Relaxed structures from a DFT study of an ordered monolayer of the carboxylic acid C13H10O2 (R-COOH → RCOO* + ½ H2, R = biphenyl-4-yl) on bare Cu(111)

They can include metastable forms, forms that only their symmetry keeps from distorting, and reference structures, such as a clean host or a free molecule. Many lattices were held, and may come from another functional. Learned potentials proposed many of the starting structures, and made any amorphous part.

A slab (26 C, 28 Cu, 18 H and 4 O atoms), relaxed in rev-vdW-DF2 with the first 14 atoms held:
76
Lattice="5.035 4.3604 0 -6.2938 2.1802 0 0 0 36" pbc="T T F"
Cu -2.518 1.453 1
Cu 0 1.453 1
Cu -3.776 3.634 1
Cu -1.259 3.634 1
Cu 1.259 3.634 1
Cu 3.776 3.634 1
Cu 0 5.814 1
Cu -1.259 0.727 3.055
Cu -5.035 2.907 3.055
Cu -2.518 2.907 3.055
Cu 0 2.907 3.055
Cu 2.517 2.907 3.055
Cu -1.259 5.087 3.055
Cu 1.259 5.087 3.055
Cu -3.775 2.15 5.123
Cu -2.518 4.35 5.122
Cu 0.007 4.335 5.114
Cu -1.253 2.126 5.157
Cu 1.236 2.162 5.188
Cu 2.521 4.334 5.183
Cu -1.253 6.515 5.187
Cu -1.259 3.59 7.124
Cu -2.492 1.473 7.224
Cu -3.775 3.602 7.157
Cu 0.011 5.748 7.19
Cu 1.243 3.594 7.263
Cu 3.764 3.569 7.255
Cu 0.038 1.393 7.367
O 0.564 4.655 9.011
O -2.782 1.788 9.197
O 3.803 3.561 9.223
O 0.166 0.989 9.352
C 1.38 5.38 9.714
C 4.502 4.414 9.877
H -0.101 3.662 11.166
C 1.295 5.3 11.183
H -3.193 4.807 11.317
C 4.475 4.283 11.361
H -2.349 2.559 11.479
H 0.814 1.543 11.704
C 0.491 4.33 11.797
C -2.985 1.82 11.973
C 3.687 3.288 11.96
C 0.183 0.786 12.174
C 0.463 4.233 13.182
C 3.641 3.167 13.343
C -3.036 1.729 13.355
C 0.125 0.663 13.557
H -0.176 3.484 13.657
H -3.292 4.583 13.793
H -2.423 2.397 13.965
C 1.212 5.11 13.985
H 0.734 1.322 14.18
C 4.373 4.035 14.171
H 1.258 2.845 15.467
C 1.182 5.001 15.455
H -1.878 3.93 15.633
C 4.33 3.908 15.642
H -3.925 2.775 15.803
H -0.785 1.678 16.012
C 1.192 3.746 16.081
C -3.889 1.786 16.267
C -1.951 4.826 16.255
C -0.748 0.684 16.466
C 1.171 3.633 17.467
C -1.975 4.702 17.642
C -3.93 1.675 17.654
C -0.787 0.56 17.852
H 1.207 2.644 17.929
H -1.933 3.709 18.094
H -3.993 2.577 18.267
C 1.122 4.78 18.259
C -2.027 5.84 18.447
H -0.847 1.458 18.474
H 1.096 4.695 19.349
H -2.05 5.743 19.536

A slab (26 C, 28 Cu, 18 H and 4 O atoms), relaxed in rev-vdW-DF2 with the first 14 atoms held:
76
Lattice="5.035 4.3604 0 -6.2938 2.1802 0 0 0 36" pbc="T T F"
Cu -2.518 1.453 1
Cu 0 1.453 1
Cu -3.776 3.634 1
Cu -1.259 3.634 1
Cu 1.259 3.634 1
Cu 3.776 3.634 1
Cu 0 5.814 1
Cu -1.259 0.727 3.055
Cu -5.035 2.907 3.055
Cu -2.518 2.907 3.055
Cu 0 2.907 3.055
Cu 2.517 2.907 3.055
Cu -1.259 5.087 3.055
Cu 1.259 5.087 3.055
Cu -3.765 2.159 5.112
Cu 0.016 4.333 5.125
Cu -2.513 4.353 5.128
Cu -1.268 6.524 5.146
Cu -1.255 2.132 5.169
Cu 1.241 2.173 5.191
Cu 2.518 4.329 5.21
Cu -1.241 3.601 7.148
Cu 0.012 5.784 7.124
Cu -2.51 1.464 7.238
Cu -3.765 3.612 7.156
Cu 0.029 1.398 7.309
Cu 1.238 3.624 7.344
Cu 3.787 3.558 7.274
O 0.328 0.919 9.234
O -2.765 1.631 9.181
O 3.997 3.465 9.249
O 0.916 4.169 9.269
C 4.691 4.366 9.836
C 1.551 5.139 9.815
H -2.182 2.6 11.302
C 4.699 4.371 11.322
C 1.483 5.299 11.288
H 1.042 1.655 11.432
H -2.973 4.904 11.503
H 0.08 3.692 11.558
C -2.794 1.937 11.918
C 0.421 0.967 12.009
C 3.918 3.459 12.047
C 0.695 4.44 12.062
C -2.808 2.054 13.301
C 0.379 1.025 13.395
C 3.89 3.517 13.435
C 0.692 4.558 13.446
H -2.189 2.815 13.783
H 0.99 1.763 13.92
H 3.249 2.827 13.991
H 0.05 3.905 14.042
C 4.629 4.486 14.136
C 1.461 5.54 14.092
C -0.443 0.206 15.609
C -3.585 1.295 15.562
H -3.66 3.453 15.568
H -0.529 2.364 15.653
H 1.522 3.522 15.915
H -1.626 4.609 15.926
C -3.617 2.552 16.185
C -0.482 1.453 16.254
C 1.465 4.511 16.377
C -1.686 5.59 16.404
C -0.505 1.543 17.643
C -3.644 2.664 17.572
C 1.457 4.624 17.764
C -1.694 5.68 17.794
H -3.702 3.653 18.031
H -0.562 2.524 18.118
C -0.477 0.385 18.419
C -3.621 1.52 18.367
H 1.499 3.722 18.38
H -1.647 4.768 18.394
H -0.49 0.452 19.51
H -3.638 1.607 19.457

A slab (26 C, 28 Cu, 18 H and 4 O atoms), relaxed in rev-vdW-DF2 with the first 14 atoms held:
76
Lattice="5.035 4.3604 0 -6.2938 2.1802 0 0 0 36" pbc="T T F"
Cu -2.518 1.453 1
Cu 0 1.453 1
Cu -3.776 3.634 1
Cu -1.259 3.634 1
Cu 1.259 3.634 1
Cu 3.776 3.634 1
Cu 0 5.814 1
Cu -1.259 0.727 3.055
Cu -5.035 2.907 3.055
Cu -2.518 2.907 3.055
Cu 0 2.907 3.055
Cu 2.517 2.907 3.055
Cu -1.259 5.087 3.055
Cu 1.259 5.087 3.055
Cu -3.777 2.139 5.148
Cu 1.264 2.174 5.121
Cu -2.495 4.345 5.136
Cu -1.252 6.522 5.104
Cu -1.286 2.166 5.18
Cu 0.013 4.322 5.198
Cu 2.527 4.34 5.179
Cu 0.015 1.458 7.134
Cu -3.757 3.613 7.135
Cu 3.814 3.626 7.186
Cu 0.009 5.827 7.202
Cu -2.539 1.427 7.309
Cu -1.254 3.592 7.293
Cu 1.3 3.568 7.295
O -1.268 6.088 8.931
O -2.803 1.271 9.281
O 1.724 3.42 9.274
O -1.306 3.854 9.282
C -1.245 5.045 9.714
C 2.001 4.52 9.871
H 0.058 0.893 11.021
C -1.14 5.281 11.164
H -3.029 2.308 11.447
C 2.052 4.525 11.362
H 2.077 2.378 11.578
H -0.994 3.178 11.58
C -6.168 2.218 11.7
C -2.971 1.391 12.036
C -1.045 4.176 12.019
C 2.085 3.336 12.105
C 0.197 0.216 13.076
C -2.914 1.431 13.422
C -0.989 4.362 13.389
H 0.175 1.228 13.492
C 2.145 3.385 13.494
H -2.938 2.397 13.931
C -1.007 5.651 13.945
H -0.881 3.498 14.049
H 2.208 2.453 14.061
C 2.164 4.612 14.183
H -4.601 3.098 15.374
C -0.948 5.803 15.41
H -1.425 1.974 15.691
C 2.216 4.684 15.659
H -2.311 4.169 15.805
C -5.191 2.433 16.007
H 0.838 3.05 15.991
C -1.664 4.931 16.247
C -2.035 1.3 16.297
C 1.478 3.801 16.462
C -5.101 2.54 17.392
C -1.593 5.05 17.631
C -1.985 1.388 17.684
H -4.448 3.296 17.833
C 1.519 3.897 17.852
H -1.345 2.139 18.153
C -0.788 6.032 18.209
H -2.181 4.381 18.264
H 0.914 3.218 18.459
C 2.306 4.868 18.47
H -0.72 6.117 19.297
H 2.34 4.938 19.561

A slab (26 C, 32 Cu, 18 H and 4 O atoms), relaxed in rev-vdW-DF2 with the first 16 atoms held:
80
Lattice="-5.035 4.3604 0 -5.035 -4.3604 0 0 0 36" pbc="T T F"
Cu -5.035 -2.907 1
Cu -8.811 -0.727 1
Cu -6.294 -0.727 1
Cu -3.776 -0.727 1
Cu -1.259 -0.727 1
Cu -7.552 1.453 1
Cu -5.035 1.453 1
Cu -2.518 1.453 1
Cu -7.553 -1.454 3.055
Cu -5.035 -1.454 3.055
Cu -2.518 -1.454 3.055
Cu -8.811 0.727 3.055
Cu -6.294 0.727 3.055
Cu -3.776 0.727 3.055
Cu -1.259 0.727 3.055
Cu -5.035 2.907 3.055
Cu -3.787 -2.218 5.116
Cu -2.504 -0.037 5.116
Cu -6.288 2.163 5.141
Cu -3.778 2.156 5.114
Cu -6.271 -2.194 5.155
Cu -7.555 -0.056 5.172
Cu -5.056 -0.009 5.151
Cu -5.041 4.339 5.199
Cu -3.781 -0.755 7.118
Cu -7.561 1.408 7.145
Cu -2.489 1.401 7.119
Cu -8.796 -0.786 7.244
Cu -5.01 1.42 7.22
Cu -5.014 -2.942 7.285
Cu -1.326 -0.774 7.272
Cu -6.291 -0.746 7.318
O -4.345 2.43 8.998
O -4.832 -2.712 9.252
O -1.349 -0.993 9.285
O -6.028 -0.782 9.302
C -5.301 2.894 9.75
C -5.334 -1.703 9.859
H -3.057 2.161 11.064
C -5.089 2.868 11.215
C -5.084 -1.594 11.324
H -8.915 0.979 11.396
H -6.212 0.231 11.541
H -2.045 -0.789 11.664
C -3.848 2.483 11.745
C -4.312 -2.565 11.979
C -5.611 -0.52 12.056
C -6.119 3.264 12.083
C -3.632 2.521 13.118
C -4.1 -2.48 13.351
C -5.366 -0.422 13.423
H -2.659 2.216 13.514
C -5.904 3.279 13.456
H -8.532 1.122 13.858
H -5.768 0.424 13.986
C -4.654 2.924 13.999
C -4.622 -1.409 14.092
H -1.672 -0.753 14.121
H -7.393 -0.731 15.272
H -3.263 0.53 15.404
C -4.422 2.996 15.457
C -4.38 -1.314 15.552
H -5.434 -3.141 16.033
C -8.203 -0.978 15.964
H -6.424 2.365 16.008
C -3.653 -0.235 16.08
C -4.864 -2.297 16.429
C -5.447 2.694 16.371
C -7.984 -0.876 17.337
C -3.404 -0.145 17.449
H -7.006 -0.556 17.704
C -5.224 2.783 17.745
C -4.643 -2.188 17.802
H -2.818 0.692 17.834
C -3.978 3.183 18.232
C -3.91 -1.116 18.316
H -6.032 2.529 18.435
H -5.043 -2.952 18.472
H -3.806 3.257 19.31
H -3.73 -1.038 19.391

A slab (32 Cu atoms), relaxed in rev-vdW-DF2 with the first 16 atoms held:
32
Lattice="-5.035 4.3604 0 -5.035 -4.3604 0 0 0 36" pbc="T T F"
Cu -5.035 -2.907 1
Cu -8.811 -0.727 1
Cu -6.294 -0.727 1
Cu -3.776 -0.727 1
Cu -1.259 -0.727 1
Cu -7.552 1.453 1
Cu -5.035 1.453 1
Cu -2.517 1.453 1
Cu -7.553 -1.453 3.055
Cu -5.035 -1.453 3.055
Cu -2.518 -1.453 3.055
Cu -8.811 0.727 3.055
Cu -6.294 0.727 3.055
Cu -3.776 0.727 3.055
Cu -1.259 0.727 3.055
Cu -5.035 2.907 3.055
Cu -6.292 -2.205 5.14
Cu -3.775 -2.204 5.14
Cu -7.551 -0.024 5.139
Cu -5.034 -0.023 5.14
Cu -2.516 -0.023 5.139
Cu -6.292 2.157 5.139
Cu -3.774 2.156 5.139
Cu -5.034 4.336 5.141
Cu -5.034 -2.943 7.227
Cu -8.808 -0.762 7.225
Cu -6.292 -0.762 7.224
Cu -3.774 -0.761 7.223
Cu -1.256 -0.762 7.226
Cu -7.55 1.418 7.223
Cu -5.033 1.418 7.226
Cu -2.516 1.419 7.225

A slab (26 C, 32 Cu, 18 H and 4 O atoms), relaxed in rev-vdW-DF2 with the first 16 atoms held:
80
Lattice="-5.035 4.3604 0 -5.035 -4.3604 0 0 0 36" pbc="T T F"
Cu -5.035 -2.907 1
Cu -8.811 -0.727 1
Cu -6.294 -0.727 1
Cu -3.776 -0.727 1
Cu -1.259 -0.727 1
Cu -7.552 1.453 1
Cu -5.035 1.453 1
Cu -2.518 1.453 1
Cu -7.553 -1.454 3.055
Cu -5.035 -1.454 3.055
Cu -2.518 -1.454 3.055
Cu -8.811 0.727 3.055
Cu -6.294 0.727 3.055
Cu -3.776 0.727 3.055
Cu -1.259 0.727 3.055
Cu -5.035 2.907 3.055
Cu -3.789 -2.217 5.123
Cu -5.05 -0.021 5.114
Cu -2.498 -0.032 5.128
Cu -6.295 2.174 5.129
Cu -3.772 2.169 5.115
Cu -6.273 -2.195 5.164
Cu -7.557 -0.053 5.184
Cu -5.034 4.343 5.22
Cu -3.772 -0.733 7.123
Cu -5.026 1.421 7.134
Cu -2.509 1.408 7.145
Cu -7.565 1.43 7.151
Cu -5.022 -2.913 7.301
Cu -8.808 -0.792 7.289
Cu -1.301 -0.774 7.309
Cu -6.284 -0.724 7.289
O -5.934 -0.627 9.245
O -4.019 3.03 9.192
O -4.854 -2.624 9.263
O -1.229 -1.003 9.292
C -5.312 -1.576 9.84
C -5.127 3.144 9.834
C -5.113 -1.46 11.31
H -3.004 2.38 11.307
C -5.058 3.034 11.315
H -3.9 -3.238 11.431
H -6.261 0.36 11.477
H -2.064 -0.696 11.628
C -3.855 2.658 11.932
C -4.371 -2.432 11.996
C -5.685 -0.394 12.019
C -6.164 3.369 12.111
C -3.75 2.652 13.318
C -4.241 -2.362 13.379
C -5.528 -0.314 13.4
C -6.052 3.364 13.498
H -2.804 2.351 13.778
H -3.666 -3.125 13.912
H -5.976 0.518 13.95
C -4.821 -1.305 14.1
H -1.875 -0.693 14.105
C -4.839 3.026 14.128
H -7.677 -0.603 15.548
H -3.523 0.592 15.53
C -4.678 -1.233 15.575
C -4.703 3.085 15.598
H -5.798 -3.046 15.954
H -6.726 2.421 16.018
C -8.523 -0.876 16.185
C -3.971 -0.175 16.167
C -5.241 -2.218 16.401
C -5.777 2.758 16.445
C -8.388 -0.794 17.57
C -3.818 -0.108 17.551
C -5.112 -2.134 17.788
C -5.639 2.831 17.831
H -7.438 -0.467 17.999
H -3.249 0.715 17.989
H -5.571 -2.9 18.417
C -4.396 -1.083 18.366
C -4.43 3.239 18.398
H -6.485 2.56 18.467
H -4.289 -1.025 19.453
H -4.324 3.3 19.485

A slab (26 C, 32 Cu, 18 H and 4 O atoms), relaxed in rev-vdW-DF2 with the first 16 atoms held:
80
Lattice="0 8.7209 0 -5.035 0 0 0 0 36" pbc="T T F"
Cu -2.518 1.453 1
Cu 0 1.453 1
Cu -3.776 3.634 1
Cu -1.259 3.634 1
Cu -2.518 5.814 1
Cu 0 5.814 1
Cu -3.776 7.994 1
Cu -1.259 7.994 1
Cu -3.776 0.727 3.055
Cu -1.259 0.727 3.055
Cu -2.518 2.907 3.055
Cu 0 2.907 3.055
Cu -3.776 5.087 3.055
Cu -1.259 5.087 3.055
Cu -2.518 7.267 3.055
Cu 0 7.267 3.055
Cu -1.258 2.148 5.118
Cu -2.526 4.331 5.134
Cu -1.257 6.509 5.118
Cu -5.025 8.692 5.134
Cu -3.756 2.17 5.163
Cu -5.011 4.347 5.18
Cu -3.795 6.531 5.163
Cu -2.539 8.707 5.18
Cu -5.017 1.414 7.144
Cu -1.257 3.595 7.138
Cu -2.533 5.774 7.144
Cu -1.257 7.955 7.137
Cu -2.475 1.418 7.275
Cu -3.776 3.599 7.32
Cu -0.04 5.778 7.276
Cu -3.773 7.959 7.319
O -2.146 1.714 9.219
O -0.366 6.076 9.219
O -3.614 3.445 9.3
O -3.932 7.806 9.3
C -2.826 2.598 9.85
C -4.72 6.96 9.85
C -2.697 2.635 11.333
C -4.849 6.998 11.332
H -1 1.298 11.391
H -1.511 5.66 11.392
H -4.365 3.981 11.572
H -3.183 8.346 11.57
C -1.703 1.889 11.984
C -0.807 6.251 11.985
C -3.598 3.398 12.088
C -3.948 7.763 12.087
C -1.621 1.902 13.375
C -0.888 6.265 13.376
C -3.528 3.385 13.478
C -4.017 7.751 13.477
H -0.841 1.319 13.875
H -1.667 5.682 13.877
C -2.543 2.635 14.14
H -4.252 3.963 14.06
C -5.001 7 14.14
H -3.294 8.33 14.058
C -2.507 2.604 15.629
C -5.034 6.967 15.629
H -4.218 1.286 15.795
H -0.801 3.925 15.81
H -3.33 5.639 15.787
H -1.698 8.298 15.82
C -3.456 1.852 16.339
C -1.544 3.328 16.346
C -4.087 6.208 16.334
C -0.956 7.695 16.351
C -3.435 1.815 17.734
C -1.532 3.305 17.742
C -4.103 6.168 17.729
C -0.963 7.669 17.747
H -4.181 1.217 18.264
H -0.777 3.884 18.279
H -3.359 5.564 18.255
H -1.713 8.25 18.289
C -2.474 2.545 18.439
C -0.022 6.902 18.439
H -2.461 2.522 19.532
H -0.032 6.876 19.532

A slab (32 Cu atoms), relaxed in rev-vdW-DF2 with the first 16 atoms held:
32
Lattice="0 8.7209 0 -5.035 0 0 0 0 36" pbc="T T F"
Cu -2.518 1.453 1
Cu 0 1.453 1
Cu -3.776 3.634 1
Cu -1.259 3.634 1
Cu -2.518 5.814 1
Cu 0 5.814 1
Cu -3.776 7.994 1
Cu -1.259 7.994 1
Cu -3.776 0.727 3.055
Cu -1.259 0.727 3.055
Cu -2.518 2.907 3.055
Cu 0 2.907 3.055
Cu -3.776 5.087 3.055
Cu -1.259 5.087 3.055
Cu -2.518 7.267 3.055
Cu 0 7.267 3.055
Cu -3.776 2.169 5.137
Cu -1.26 2.168 5.134
Cu -5.033 4.349 5.137
Cu -2.517 4.349 5.135
Cu -3.776 6.53 5.136
Cu -1.258 6.528 5.133
Cu -5.033 8.709 5.133
Cu -2.517 8.709 5.14
Cu -2.52 1.431 7.22
Cu 0 1.43 7.209
Cu -3.775 3.61 7.212
Cu -1.259 3.61 7.213
Cu -5.034 5.791 7.218
Cu -2.519 5.79 7.211
Cu -3.78 7.97 7.211
Cu -1.259 7.971 7.21

A slab (13 C, 20 Cu, 9 H and 2 O atoms), relaxed in rev-vdW-DF2 with the first 10 atoms held:
44
Lattice="-5.035 4.3604 0 -3.7763 -2.1802 0 0 0 36" pbc="T T F"
Cu -3.776 -0.727 1
Cu -1.259 -0.727 1
Cu -7.552 1.453 1
Cu -5.035 1.453 1
Cu -2.518 1.453 1
Cu -2.518 -1.453 3.055
Cu -6.294 0.727 3.055
Cu -3.776 0.727 3.055
Cu -1.259 0.727 3.055
Cu -5.035 2.907 3.055
Cu -5.038 -0.009 5.15
Cu -2.519 -0.023 5.113
Cu -5.028 4.328 5.122
Cu -6.302 2.129 5.192
Cu -3.8 2.163 5.171
Cu -3.763 -0.749 7.175
Cu -1.275 -0.723 7.153
Cu -2.505 1.403 7.182
Cu -7.558 1.426 7.289
Cu -5.017 1.383 7.32
O -4.515 3.779 9.153
O -5.059 1.584 9.321
C -5.032 2.778 9.777
H -4.343 -1.339 10.834
C -5.702 3.057 11.072
C -0.933 0.02 11.456
H -5.968 0.977 11.555
C -6.151 2.004 11.881
C -1.659 0.276 12.613
H -1.839 1.311 12.911
C -6.866 2.269 13.044
C -2.137 -0.771 13.424
H -7.254 1.435 13.635
H -3.772 1.363 13.802
C -2.985 -0.489 14.602
C -3.771 0.676 14.652
C -3.07 -1.385 15.684
C -4.594 0.946 15.744
H -7.507 2.06 15.681
H -5.195 1.86 15.751
C -3.903 -1.123 16.771
C -4.667 0.046 16.81
H -3.957 -1.839 17.595
H -5.325 0.246 17.659

A slab (13 C, 20 Cu, 9 H and 2 O atoms), relaxed in rev-vdW-DF2 with the first 10 atoms held:
44
Lattice="-5.035 4.3604 0 -3.7763 -2.1802 0 0 0 36" pbc="T T F"
Cu -3.776 -0.727 1
Cu -1.259 -0.727 1
Cu -7.552 1.453 1
Cu -5.035 1.453 1
Cu -2.518 1.453 1
Cu -2.518 -1.453 3.055
Cu -6.294 0.727 3.055
Cu -3.776 0.727 3.055
Cu -1.259 0.727 3.055
Cu -5.035 2.907 3.055
Cu -5.036 0.002 5.146
Cu -2.497 -0.034 5.146
Cu -3.79 2.145 5.139
Cu -5.053 4.333 5.139
Cu -6.284 2.165 5.168
Cu -7.573 1.415 7.135
Cu -3.774 -0.757 7.168
Cu -2.521 1.428 7.169
Cu -5.02 1.41 7.327
Cu -6.298 3.629 7.333
O -5.397 1.36 9.285
O -6.484 3.354 9.301
C -6.175 2.225 9.826
C -6.828 1.859 11.11
H -5.928 -0.099 11.186
H -2.887 -0.65 11.268
C -6.618 0.593 11.676
C -7.739 2.733 11.722
C -3.53 2.394 12.822
C -8.415 2.349 12.874
H -3.363 1.388 13.211
H -4.078 -1.3 13.32
C -4.448 3.258 13.455
H -1.445 0.232 14.749
C -5.194 2.841 14.668
H -4.124 0.97 14.948
C -6.215 3.642 15.218
C -4.916 1.623 15.32
C -6.919 3.247 16.354
C -5.624 1.222 16.451
H -2.676 -0.47 16.748
H -5.388 0.264 16.923
C -6.633 2.031 16.977
H -7.202 1.71 17.853

A slab (13 C, 20 Cu, 9 H and 2 O atoms), relaxed in rev-vdW-DF2 with the first 10 atoms held:
44
Lattice="-5.035 4.3604 0 -3.7763 -2.1802 0 0 0 36" pbc="T T F"
Cu -3.776 -0.727 1
Cu -1.259 -0.727 1
Cu -7.552 1.453 1
Cu -5.035 1.453 1
Cu -2.518 1.453 1
Cu -2.518 -1.453 3.055
Cu -6.294 0.727 3.055
Cu -3.776 0.727 3.055
Cu -1.259 0.727 3.055
Cu -5.035 2.907 3.055
Cu -5.054 -0.038 5.14
Cu -2.523 0.001 5.149
Cu -6.314 2.152 5.135
Cu -5.018 4.324 5.142
Cu -3.769 2.162 5.169
Cu -5.06 1.41 7.138
Cu -3.791 -0.755 7.169
Cu -6.301 3.6 7.166
Cu -7.565 1.443 7.313
Cu -2.518 1.404 7.346
O -7.696 1.241 9.282
O -2.848 1.42 9.321
C -3.571 2.331 9.86
C -4.098 2.088 11.228
H -5.16 3.963 11.302
H -3.194 0.138 11.406
C -4.94 3.034 11.834
C -3.826 0.883 11.895
C -4.383 0.637 13.145
C -5.489 2.782 13.085
H -4.195 -0.322 13.635
H -6.126 3.539 13.551
C -5.22 1.581 13.771
H -7.613 2.441 14.742
C -5.795 1.327 15.108
C -7.042 1.866 15.475
H -4.109 0.168 15.818
C -5.103 0.555 16.058
C -7.58 1.638 16.739
H -8.566 2.04 16.99
C -5.64 0.328 17.325
C -6.881 0.868 17.671
H -5.078 -0.262 18.052
H -3.531 2.859 18.659
